Relaxed structures from a DFT study of Zr at the coincidence interface of Cu(111) with Ta-terminated WC-type TaN(0001)

They can include metastable forms and reference structures, such as a clean host or a free molecule. Learned potentials proposed many of the starting structures, and made any amorphous part.

A slab (Cu83N27Ta36Zr), relaxed in r2SCAN with the first 30 atoms held:
147
Lattice="7.5849 4.3791 0 -7.5849 4.3791 0 0 0 36.35" pbc="T T F"
N 2.486 1.462 13.709
N -0.051 2.927 13.709
N 5.006 2.927 13.709
N -2.579 4.377 13.709
N 2.478 4.377 13.709
N 7.534 4.377 13.709
N -0.042 5.842 13.709
N 5.014 5.842 13.709
N 2.478 7.306 13.709
Ta -0.865 1.463 15.178
Ta -3.431 2.9 15.178
Ta 1.625 2.899 15.178
Ta -5.961 4.404 15.178
Ta -0.904 4.404 15.178
Ta 4.153 4.404 15.178
Ta -3.393 5.842 15.178
Ta 1.663 5.842 15.178
Ta -0.903 7.279 15.178
Cu -1.906 1.466 17.493
Cu 0.795 1.462 17.453
Cu -5.442 3.501 17.493
Cu -0.385 3.501 17.493
Cu 4.671 3.501 17.493
Cu -2.908 3.8 17.493
Cu 2.148 3.8 17.493
Cu -4.435 5.845 17.493
Cu -1.733 5.841 17.453
Cu 0.622 5.845 17.493
Cu 3.323 5.841 17.453
Cu -0.38 8.179 17.493
Zr 3.321 2.921 4.319
Ta -0.892 1.466 6.492
Ta -3.414 2.921 6.492
Ta 1.594 2.922 6.533
Ta -5.95 4.376 6.463
Ta -0.892 4.378 6.492
Ta 4.188 4.42 6.533
Ta -3.396 5.803 6.532
Ta 1.635 5.847 6.464
Ta -0.884 7.301 6.464
N -2.564 1.483 7.983
N 2.478 1.457 7.964
N -0.072 2.922 7.983
N 5.015 2.922 7.964
N -2.564 4.36 7.983
N 2.478 4.387 7.964
N 7.538 4.38 7.954
N -0.047 5.843 7.954
N 2.479 7.301 7.954
Ta -0.889 1.46 9.389
Ta -3.421 2.922 9.389
Ta 1.638 2.922 9.392
Ta -5.947 4.381 9.379
Ta -0.889 4.384 9.389
Ta 4.167 4.381 9.392
Ta -3.418 5.841 9.392
Ta 1.638 5.841 9.379
Ta -0.89 7.301 9.379
N 2.48 1.461 10.837
N -0.049 2.922 10.838
N 5.01 2.922 10.837
N -2.576 4.381 10.837
N 2.48 4.382 10.837
N 7.538 4.379 10.834
N -0.046 5.843 10.834
N 5.01 5.842 10.838
N 2.478 7.301 10.834
Ta -0.891 1.462 12.284
Ta -3.419 2.922 12.284
Ta 1.638 2.922 12.284
Ta -5.947 4.381 12.282
Ta -0.89 4.381 12.284
Ta 4.167 4.381 12.284
Ta -3.419 5.841 12.284
Ta 1.637 5.842 12.282
Ta -0.89 7.301 12.282
Cu -0.483 0.77 19.57
Cu -4.221 2.917 19.57
Cu -1.733 2.923 19.563
Cu 0.836 2.916 19.572
Cu 3.324 2.923 19.564
Cu -5.549 5.081 19.572
Cu -3.01 5.15 19.57
Cu -0.492 5.081 19.572
Cu 2.045 5.15 19.572
Cu 4.563 5.081 19.573
Cu -1.693 7.295 19.57
Cu 0.796 7.303 19.563
Cu -2.993 2.187 21.637
Cu -0.465 2.2 21.637
Cu 2.065 2.187 21.64
Cu -6.798 4.382 21.637
Cu -4.261 4.385 21.633
Cu -1.74 4.38 21.637
Cu 0.796 4.383 21.635
Cu 3.315 4.38 21.64
Cu 5.852 4.382 21.632
Cu -2.993 6.579 21.637
Cu -0.462 6.566 21.637
Cu 2.064 6.58 21.637
Cu -1.734 1.461 23.698
Cu 0.795 1.465 23.702
Cu -5.524 3.658 23.699
Cu -2.997 3.652 23.7
Cu -0.467 3.653 23.704
Cu 2.059 3.652 23.71
Cu 4.587 3.653 23.704
Cu -4.258 5.844 23.704
Cu -1.729 5.841 23.696
Cu 0.8 5.842 23.704
Cu 3.323 5.842 23.702
Cu -0.47 8.032 23.7
Cu -0.469 0.736 25.762
Cu -4.261 2.928 25.762
Cu -1.73 2.92 25.762
Cu 0.801 2.926 25.777
Cu 3.325 2.926 25.776
Cu -5.522 5.123 25.766
Cu -2.99 5.116 25.762
Cu -0.458 5.111 25.766
Cu 2.063 5.112 25.777
Cu 4.585 5.111 25.767
Cu -1.728 7.3 25.762
Cu 0.802 7.306 25.762
Cu -2.993 2.193 27.813
Cu -0.455 2.2 27.823
Cu -6.782 4.387 27.812
Cu -4.259 4.388 27.812
Cu -1.725 4.386 27.812
Cu 5.854 4.387 27.812
Cu -3 6.579 27.823
Cu -0.464 6.572 27.812
Cu 2.065 6.565 27.823
Cu 2.065 2.22 27.862
Cu 0.821 4.374 27.862
Cu 3.309 4.373 27.861
Cu 0.786 1.445 29.834
Cu -0.49 3.654 29.833
Cu 4.616 3.653 29.833
Cu -4.244 5.825 29.835
Cu 0.788 5.867 29.834
Cu 3.338 5.866 29.834
Cu -1.732 1.464 29.861
Cu -5.521 3.658 29.861
Cu -2.994 3.655 29.867
Cu -1.726 5.843 29.862
Cu -0.465 8.035 29.867

A slab (Cu83N27Ta36Zr), relaxed in r2SCAN with the first 30 atoms held:
147
Lattice="7.5849 4.3791 0 -7.5849 4.3791 0 0 0 36.35" pbc="T T F"
N 2.486 1.462 13.709
N -0.051 2.927 13.709
N 5.006 2.927 13.709
N -2.579 4.377 13.709
N 2.478 4.377 13.709
N 7.534 4.377 13.709
N -0.042 5.842 13.709
N 5.014 5.842 13.709
N 2.478 7.306 13.709
Ta -0.865 1.463 15.178
Ta -3.431 2.9 15.178
Ta 1.625 2.899 15.178
Ta -5.961 4.404 15.178
Ta -0.904 4.404 15.178
Ta 4.153 4.404 15.178
Ta -3.393 5.842 15.178
Ta 1.663 5.842 15.178
Ta -0.903 7.279 15.178
Cu -1.906 1.466 17.493
Cu 0.795 1.462 17.453
Cu -5.442 3.501 17.493
Cu -0.385 3.501 17.493
Cu 4.671 3.501 17.493
Cu -2.908 3.8 17.493
Cu 2.148 3.8 17.493
Cu -4.435 5.845 17.493
Cu -1.733 5.841 17.453
Cu 0.622 5.845 17.493
Cu 3.323 5.841 17.453
Cu -0.38 8.179 17.493
Ta -0.891 1.462 6.5
Ta -3.419 2.922 6.5
Ta 1.638 2.922 6.5
Ta -5.947 4.382 6.5
Ta -0.891 4.382 6.5
Ta 4.166 4.382 6.5
Ta -3.419 5.841 6.5
Ta 1.637 5.841 6.5
Ta -0.891 7.301 6.5
N 2.48 1.462 7.971
N -0.048 2.922 7.971
N 5.009 2.922 7.971
N -2.576 4.382 7.971
N 2.48 4.382 7.971
N 7.537 4.382 7.971
N -0.048 5.841 7.971
N 5.009 5.841 7.971
N 2.48 7.301 7.971
Ta -0.891 1.462 9.386
Ta -3.419 2.922 9.386
Ta 1.638 2.922 9.386
Ta -5.947 4.381 9.386
Ta -0.891 4.382 9.386
Ta 4.166 4.381 9.386
Ta -3.419 5.841 9.386
Ta 1.638 5.841 9.386
Ta -0.891 7.301 9.386
N 2.481 1.462 10.837
N -0.048 2.922 10.837
N 5.009 2.922 10.837
N -2.576 4.381 10.837
N 2.48 4.381 10.837
N 7.537 4.381 10.837
N -0.048 5.841 10.837
N 5.009 5.841 10.837
N 2.48 7.301 10.837
Ta -0.891 1.462 12.284
Ta -3.419 2.922 12.284
Ta 1.638 2.922 12.284
Ta -5.947 4.381 12.284
Ta -0.89 4.381 12.284
Ta 4.166 4.381 12.284
Ta -3.419 5.841 12.284
Ta 1.637 5.841 12.284
Ta -0.89 7.301 12.284
Cu -0.48 0.771 19.572
Cu -4.22 2.917 19.573
Cu -1.733 2.924 19.563
Cu 0.838 2.917 19.571
Cu 3.326 2.921 19.563
Cu -5.549 5.082 19.573
Cu -0.493 5.082 19.572
Cu 4.565 5.083 19.572
Cu -3.009 5.15 19.572
Cu 2.047 5.152 19.571
Cu -1.693 7.296 19.572
Cu 0.799 7.304 19.563
Cu -2.991 2.188 21.638
Cu -0.468 2.204 21.631
Cu 2.066 2.188 21.638
Cu -6.796 4.382 21.641
Cu -4.26 4.384 21.631
Cu -1.74 4.382 21.64
Cu 0.796 4.384 21.634
Cu 3.316 4.377 21.632
Cu 5.852 4.385 21.634
Cu -2.992 6.579 21.639
Cu -0.457 6.57 21.632
Cu 2.065 6.581 21.64
Cu -1.731 1.469 23.705
Cu 0.791 1.473 23.689
Cu -5.519 3.658 23.705
Cu -2.996 3.656 23.704
Cu -0.47 3.661 23.706
Cu 2.063 3.651 23.706
Cu 4.593 3.651 23.706
Cu -4.256 5.843 23.703
Cu 0.806 5.848 23.704
Cu 3.329 5.834 23.689
Cu -1.718 5.851 23.688
Cu -0.461 8.037 23.705
Cu -0.475 0.747 25.763
Cu -4.256 2.905 25.761
Cu -1.739 2.933 25.783
Cu 0.787 2.931 25.762
Cu 3.329 2.914 25.782
Cu -5.54 5.128 25.76
Cu -2.972 5.128 25.76
Cu -0.453 5.126 25.764
Cu 2.067 5.102 25.763
Cu 4.589 5.103 25.762
Cu -1.715 7.311 25.765
Cu 0.811 7.312 25.785
Cu -2.936 2.136 27.848
Cu -0.449 2.192 27.844
Cu 2.038 2.277 27.847
Cu -6.864 4.374 27.848
Cu -1.646 4.376 27.849
Cu 0.802 4.389 27.828
Cu 3.331 4.402 27.843
Cu 5.859 4.388 27.828
Cu 2.014 6.514 27.849
Cu -0.474 6.571 27.845
Cu -2.96 6.654 27.849
Zr -4.256 4.388 28.093
Cu 0.843 1.447 29.888
Cu -1.695 1.457 29.902
Cu -0.435 3.639 29.903
Cu 2.071 3.69 29.902
Cu 4.592 3.691 29.903
Cu -1.762 5.827 29.89
Cu 0.773 5.836 29.904
Cu 3.332 5.892 29.889
Cu -0.487 8.018 29.904
Cu -5.57 3.628 30.21
Cu -2.937 3.628 30.207
Cu -4.254 5.909 30.209

A slab (Cu84N27Ta36Zr, net moment 0.9 μB), relaxed in r2SCAN with the first 30 atoms held:
148
Lattice="7.5849 4.3791 0 -7.5849 4.3791 0 0 0 36.35" pbc="T T F"
N 2.486 1.462 13.709
N -0.051 2.927 13.709
N 5.006 2.927 13.709
N -2.579 4.377 13.709
N 2.478 4.377 13.709
N 7.534 4.377 13.709
N -0.042 5.842 13.709
N 5.014 5.842 13.709
N 2.478 7.306 13.709
Ta -0.865 1.463 15.178
Ta -3.431 2.9 15.178
Ta 1.625 2.899 15.178
Ta -5.961 4.404 15.178
Ta -0.904 4.404 15.178
Ta 4.153 4.404 15.178
Ta -3.393 5.842 15.178
Ta 1.663 5.842 15.178
Ta -0.903 7.279 15.178
Cu -1.906 1.466 17.493
Cu 0.795 1.462 17.453
Cu -5.442 3.501 17.493
Cu -0.385 3.501 17.493
Cu 4.671 3.501 17.493
Cu -2.908 3.8 17.493
Cu 2.148 3.8 17.493
Cu -4.435 5.845 17.493
Cu -1.733 5.841 17.453
Cu 0.622 5.845 17.493
Cu 3.323 5.841 17.453
Cu -0.38 8.179 17.493
Zr 0.796 1.463 4.307
Ta -0.924 1.463 6.521
Ta -3.419 2.921 6.496
Ta 1.654 2.951 6.521
Ta -5.931 4.353 6.521
Ta -0.894 4.388 6.469
Ta 4.166 4.383 6.496
Ta -3.412 5.842 6.47
Ta 1.639 5.842 6.496
Ta -0.894 7.295 6.47
N 2.484 1.462 7.964
N -0.05 2.926 7.963
N 5.009 2.922 7.957
N -2.576 4.382 7.957
N 2.491 4.401 7.982
N 7.535 4.379 7.963
N -0.048 5.842 7.957
N 4.987 5.842 7.982
N 2.491 7.282 7.982
Ta -0.891 1.462 9.391
Ta -3.418 2.923 9.389
Ta 1.638 2.922 9.391
Ta -5.947 4.381 9.391
Ta -0.89 4.381 9.38
Ta 4.167 4.38 9.389
Ta -3.419 5.841 9.38
Ta 1.636 5.841 9.389
Ta -0.89 7.301 9.38
N 2.482 1.462 10.837
N -0.049 2.923 10.837
N 5.01 2.92 10.835
N -2.575 4.383 10.835
N 2.481 4.382 10.839
N 7.536 4.38 10.837
N -0.049 5.841 10.835
N 5.008 5.841 10.839
N 2.481 7.301 10.839
Ta -0.891 1.462 12.284
Ta -3.418 2.923 12.284
Ta 1.638 2.922 12.284
Ta -5.947 4.381 12.284
Ta -0.89 4.382 12.282
Ta 4.167 4.381 12.284
Ta -3.419 5.841 12.282
Ta 1.637 5.841 12.284
Ta -0.891 7.301 12.282
Cu -0.483 0.767 19.571
Cu -4.221 2.913 19.571
Cu -1.732 2.92 19.564
Cu 0.836 2.913 19.571
Cu 3.324 2.92 19.564
Cu -5.549 5.078 19.571
Cu -3.011 5.147 19.571
Cu -0.493 5.078 19.571
Cu 2.046 5.147 19.571
Cu 4.564 5.078 19.571
Cu -1.692 7.292 19.571
Cu 0.796 7.299 19.564
Cu -2.992 2.181 21.637
Cu -0.465 2.194 21.637
Cu 2.065 2.181 21.637
Cu -6.798 4.375 21.638
Cu -4.261 4.378 21.633
Cu -1.741 4.375 21.638
Cu 0.795 4.378 21.633
Cu 3.316 4.375 21.638
Cu 5.852 4.378 21.633
Cu -2.993 6.573 21.637
Cu -0.464 6.56 21.637
Cu 2.064 6.573 21.637
Cu -1.731 1.455 23.701
Cu 0.796 1.455 23.701
Cu -5.525 3.646 23.703
Cu -2.998 3.644 23.702
Cu -0.468 3.646 23.703
Cu 2.059 3.644 23.702
Cu 4.588 3.646 23.703
Cu -4.259 5.834 23.701
Cu -1.733 5.834 23.7
Cu 0.797 5.834 23.701
Cu 3.324 5.834 23.7
Cu -0.47 8.023 23.702
Cu -0.467 0.724 25.767
Cu -4.26 2.914 25.767
Cu -1.731 2.914 25.767
Cu 0.797 2.914 25.767
Cu 3.325 2.914 25.767
Cu -5.524 5.104 25.767
Cu -2.995 5.103 25.767
Cu -0.467 5.104 25.767
Cu 2.061 5.103 25.767
Cu 4.589 5.104 25.767
Cu -1.731 7.293 25.767
Cu 0.797 7.293 25.767
Cu -2.992 2.185 27.826
Cu -0.463 2.184 27.826
Cu 2.064 2.185 27.826
Cu -6.785 4.374 27.826
Cu -4.256 4.374 27.826
Cu -1.728 4.374 27.826
Cu 0.8 4.374 27.826
Cu 3.329 4.374 27.826
Cu 5.857 4.375 27.826
Cu -2.992 6.563 27.826
Cu -0.464 6.564 27.826
Cu 2.065 6.563 27.826
Cu -1.729 1.453 29.867
Cu 0.799 1.453 29.868
Cu -5.521 3.643 29.867
Cu -2.993 3.643 29.867
Cu -0.465 3.643 29.867
Cu 2.063 3.643 29.867
Cu 4.592 3.643 29.867
Cu -4.257 5.832 29.867
Cu -1.729 5.832 29.868
Cu 0.799 5.832 29.867
Cu 3.328 5.832 29.868
Cu -0.465 8.022 29.867
